Relaxed surfaces of Y2SnTe4 (C2/m)

Miller indices refer to the conventional cell with roughly a = 16.4 Å, b = 4.4 Å, c = 7.6 Å, beta = 115.6°. A slab's termination, or an adsorbate's site, needn't be the most stable one. Unless it was free, the lattice is the bulk crystal's, which may come from another functional.

A (100) slab (4 Sn, 16 Te and 8 Y atoms), relaxed in r2SCAN+rVV10:
28
Lattice="7.5989 0 0 0 8.7656 0 0 0 30.043" pbc="T T F"
Sn 0.039 0 8.022
Te 2.644 4.383 9.446
Te 2.568 0 9.492
Te 6.512 2.14 9.664
Te 6.512 6.626 9.664
Y 3.819 2.248 11.174
Y 3.819 6.517 11.174
Y 0.31 4.383 11.342
Y 0.188 0 11.621
Te 5.249 4.383 12.952
Te 5.093 0 13.056
Te 1.461 2.237 13.182
Te 1.461 6.528 13.182
Sn 4.03 2.221 15.022
Sn 4.03 6.545 15.022
Te 6.598 2.237 16.861
Te 6.598 6.528 16.861
Te 2.967 0 16.987
Te 2.81 4.383 17.092
Y 0.272 0 18.422
Y 0.15 4.383 18.701
Y 4.241 2.248 18.869
Y 4.241 6.517 18.869
Te 1.547 2.14 20.379
Te 1.547 6.626 20.379
Te 5.491 0 20.551
Te 5.415 4.383 20.597
Sn 0.422 0 22.021

A (100) slab (2 Sn, 8 Te and 4 Y atoms), relaxed in r2SCAN+rVV10 with the first 6 atoms held:
14
Lattice="4.3828 0 0 0 7.5989 0 0 0 28.2208" pbc="T T F"
Y 2.191 3.796 11.161
Y 0 0.234 11.511
Te 0 5.144 12.998
Te 2.191 1.449 13.199
Sn 2.191 4.03 15.022
Te 2.191 6.611 16.844
Sn 0 0.074 7.928
Te 0 2.601 9.366
Te 2.191 6.47 9.526
Te 0 2.855 16.792
Y 0 0.219 18.649
Y 2.191 4.224 18.84
Te 2.191 1.562 20.204
Te 0 5.419 20.462

A (40-1) slab (8 Sn, 32 Te and 16 Y atoms), relaxed in r2SCAN+rVV10:
56
Lattice="8.7656 0 0 2.1914 13.7681 0 0 0 31.5739" pbc="T T F"
Te 4.395 3.365 7.846
Sn 8.764 0.364 7.91
Te 8.758 3.309 7.976
Y 2.266 5.165 8.949
Y 6.501 5.183 8.977
Te 8.776 7.251 9.25
Te 4.372 7.379 9.349
Te 2.121 0.178 9.922
Te 6.644 0.173 9.924
Y 4.386 2.19 10.641
Y 8.763 2.278 10.971
Sn 2.183 7.401 11.632
Sn 6.573 7.434 11.642
Te 2.264 4.132 11.742
Te 6.502 4.129 11.756
Te 2.186 10.496 11.837
Te 6.576 10.516 11.854
Y 4.362 12.422 12.624
Y 8.784 12.427 12.632
Te 4.38 0.755 13.37
Te 8.767 0.769 13.599
Te 4.39 7.477 13.99
Te 8.756 7.482 14.018
Y 2.191 9.568 14.841
Y 6.572 9.578 14.857
Te 4.377 11.537 15.584
Te 8.77 11.536 15.589
Sn 2.239 0.932 15.785
Sn 6.526 0.933 15.789
Te 2.187 4.096 15.985
Te 6.58 4.095 15.99
Y 4.385 6.054 16.717
Y 8.766 6.065 16.733
Te 2.201 8.15 17.556
Te 6.567 8.155 17.583
Te 8.764 1.095 17.975
Te 4.386 1.109 18.204
Y 2.173 3.206 18.941
Y 6.595 3.21 18.95
Te 4.381 5.117 19.72
Te 8.771 5.136 19.737
Te 4.455 11.503 19.817
Te 8.693 11.5 19.832
Sn 4.384 8.198 19.932
Sn 8.774 8.232 19.942
Y 2.194 13.355 20.603
Y 6.571 13.442 20.933
Te 2.122 1.691 21.65
Te 6.644 1.687 21.652
Te 6.585 8.253 22.225
Te 2.18 8.381 22.324
Y 4.456 10.45 22.597
Y 8.691 10.468 22.625
Te 2.199 12.324 23.598
Sn 8.767 1.501 23.664
Te 6.562 12.268 23.728
